Relaxed crystal structures

BaGa2O4 (Ama2), relaxed in r2SCAN:
{"group": "Ama2", "cell": {"a": 8.887, "b": 9.323, "c": 5.334}, "sites": [["Ba", "4b", 0.25, 0.4964, -0.01], ["Ga", "8c", 0.053, 0.1724, 0.0129], ["O", "4b", 0.25, 0.1993, 0.1087], ["O", "4a", 0, 0, 0.1542], ["O", "8c", -0.0398, 0.3248, 0.1694]]}
